Relaxed point defects in BaBi2S4 (Pnma)

Each is one defect in a periodic cell, named by the atoms that it adds and removes. Nearby atoms may have rearranged, and its site needn't be the most stable one. Unless it was free, the lattice is the bulk crystal's, which may come from another functional.

Pb in place of one Bi atom (Ba12Bi23PbS48, charge +1), relaxed in r2SCAN:
84
Lattice="0 -12.3802 0 -12.5513 0 0 0 0 -14.8556" pbc="T T T"
S -7.812 -11.353 -14.375
S -7.823 -7.226 -14.379
S -7.821 -3.094 -14.374
S -11.429 -11.34 -13.836
S -11.438 -7.218 -13.707
S -11.437 -3.091 -13.7
Bi -5.268 -11.346 -13.355
Bi -5.286 -7.218 -13.367
Bi -5.286 -3.096 -13.362
Bi -0.804 -9.265 -13.232
Bi -0.791 -5.151 -13.208
Bi -0.81 -1.037 -13.224
S -2.539 -11.346 -12.365
Ba -9.266 -9.286 -12.397
S -2.539 -7.218 -12.371
Ba -9.274 -5.162 -12.385
S -2.535 -3.089 -12.365
Ba -9.269 -1.031 -12.399
S -5.923 -9.284 -11.646
S -5.927 -5.157 -11.646
S -5.923 -1.026 -11.646
S -12.178 -9.297 -10.653
S -12.223 -5.155 -10.621
S -12.193 -1.016 -10.646
S -8.813 -11.354 -9.915
Ba -3.007 -9.289 -9.883
S -8.827 -7.227 -9.909
Ba -3.006 -5.165 -9.868
S -8.825 -3.092 -9.912
Ba -3.009 -1.032 -9.879
Bi -7.076 -1.036 -9.05
Bi -7.076 -9.293 -9.05
Bi -7.073 -5.162 -9.045
Bi -11.543 -11.35 -8.914
Bi -11.532 -7.229 -8.912
Bi -11.534 -3.087 -8.915
S -5.162 -11.344 -8.571
S -5.166 -7.217 -8.575
S -5.164 -3.101 -8.578
S -1.537 -11.346 -7.91
S -1.539 -7.251 -7.874
S -1.54 -3.071 -7.876
S -10.98 -9.28 -6.951
S -10.978 -5.158 -6.954
S -10.979 -1.036 -6.949
S -7.383 -9.288 -6.274
S -7.387 -5.157 -6.269
S -7.384 -1.034 -6.274
Bi -0.975 -9.29 -5.943
Bi -0.977 -5.163 -5.941
Bi -0.973 -1.046 -5.943
Bi -5.469 -11.342 -5.809
Bi -5.471 -7.21 -5.808
Bi -5.472 -3.089 -5.809
Ba -9.521 -11.344 -4.951
S -3.705 -9.285 -4.973
S -3.715 -5.156 -4.961
S -3.704 -1.028 -4.975
Ba -9.536 -7.225 -4.948
Ba -9.545 -3.085 -4.942
S -0.306 -11.362 -4.181
S -0.322 -7.235 -4.221
S -0.326 -3.092 -4.218
S -6.602 -11.349 -3.199
S -6.613 -7.228 -3.202
S -6.618 -3.09 -3.203
Ba -3.281 -11.349 -2.48
Ba -3.265 -7.219 -2.492
Ba -3.271 -3.09 -2.487
S -10.008 -9.343 -2.394
S -10.008 -5.162 -2.448
S -10.013 -0.944 -2.382
Pb -11.763 -11.34 -1.653
Bi -11.754 -7.208 -1.611
Bi -11.764 -3.106 -1.597
Bi -7.237 -9.292 -1.468
Bi -7.237 -5.162 -1.482
Bi -7.236 -1.026 -1.469
S -1.111 -9.328 -1.156
S -1.102 -0.995 -1.151
S -1.11 -5.15 -1.15
S -4.699 -9.276 -0.481
S -4.704 -5.155 -0.48
S -4.703 -1.031 -0.479
